Relaxed crystal structures

LuGe3 (Cmcm), relaxed in r2SCAN+rVV10:
{"group": "Cmcm", "cell": {"a": 3.937, "b": 20.371, "c": 3.856}, "sites": [["Lu", "4c", 0, 0.4177, 0.25], ["Ge", "4c", 0, 0.0403, 0.25], ["Ge", "4c", 0, 0.6902, 0.25], ["Ge", "4c", 0, 0.8117, 0.25]]}

LuHg3 (P63/mmc), relaxed in r2SCAN+rVV10:
{"group": "P6_3/mmc", "cell": {"a": 6.455, "c": 4.886}, "sites": [["Lu", "2c", "1/3", "2/3", 0.25], ["Hg", "6h", 0.8328, 0.6656, 0.25]]}

LuSe3 (Cmcm), relaxed in r2SCAN+rVV10:
{"group": "Cmcm", "cell": {"a": 3.849, "b": 23.925, "c": 3.857}, "sites": [["Lu", "4c", 0, 0.171, 0.25], ["Se", "4c", 0, 0.294, 0.25], ["Se", "4c", 0, 0.5737, 0.25], ["Se", "4c", 0, 0.9264, 0.25]]}

LuS3 (Cmcm), relaxed in r2SCAN+rVV10:
{"group": "Cmcm", "cell": {"a": 3.603, "b": 22.985, "c": 3.615}, "sites": [["Lu", "4c", 0, 0.1702, 0.25], ["S", "4c", 0, 0.2944, 0.25], ["S", "4c", 0, 0.5734, 0.25], ["S", "4c", 0, 0.9265, 0.25]]}

LuSe3 (Cmcm), relaxed in r2SCAN+rVV10:
{"group": "Cmcm", "cell": {"a": 5.568, "b": 18.475, "c": 3.886}, "sites": [["Lu", "4c", 0, 0.1782, 0.25], ["Se", "4c", 0, 0.7154, 0.25], ["Se", "8g", 0.2054, 0.926, 0.25]]}

ZrSe3 (Cmcm), relaxed in r2SCAN+rVV10:
{"group": "Cmcm", "cell": {"a": 5.436, "b": 19.131, "c": 3.763}, "sites": [["Zr", "4c", 0, 0.173, 0.25], ["Se", "4c", 0, 0.7232, 0.25], ["Se", "8g", 0.2162, 0.9121, 0.25]]}

LuH3 (P63/mmc), relaxed in r2SCAN+rVV10:
{"group": "P6_3/mmc", "cell": {"a": 3.519, "c": 6.335}, "sites": [["Lu", "2c", "1/3", "2/3", 0.25], ["H", "2b", 0, 0, 0.25], ["H", "4f", "1/3", "2/3", 0.5916]]}

LuSe3 (P4/nmm), relaxed in r2SCAN+rVV10:
{"group": "P4/nmm", "origin": 2, "cell": {"a": 3.852, "c": 12.313}, "sites": [["Lu", "2c", 0.25, 0.25, 0.3463], ["Se", "2c", 0.25, 0.25, 0.5856], ["Se", "4f", 0.75, 0.25, 0.1575]]}

LuAu3 (Pmmn), relaxed in r2SCAN+rVV10:
{"group": "Pmmn", "origin": 2, "cell": {"a": 5.997, "b": 4.921, "c": 5.066}, "sites": [["Lu", "2a", 0.25, 0.25, 0.655], ["Au", "2b", 0.25, 0.75, 0.3366], ["Au", "4f", -0.0051, 0.25, 0.1613]]}

LuSe3 (Cmcm), relaxed in PBE:
{"group": "Cmcm", "cell": {"a": 3.887, "b": 26.07, "c": 3.883}, "sites": [["Lu", "4c", 0, 0.1767, 0.25], ["Se", "4c", 0, 0.2905, 0.25], ["Se", "4c", 0, 0.5866, 0.25], ["Se", "4c", 0, 0.9133, 0.25]]}
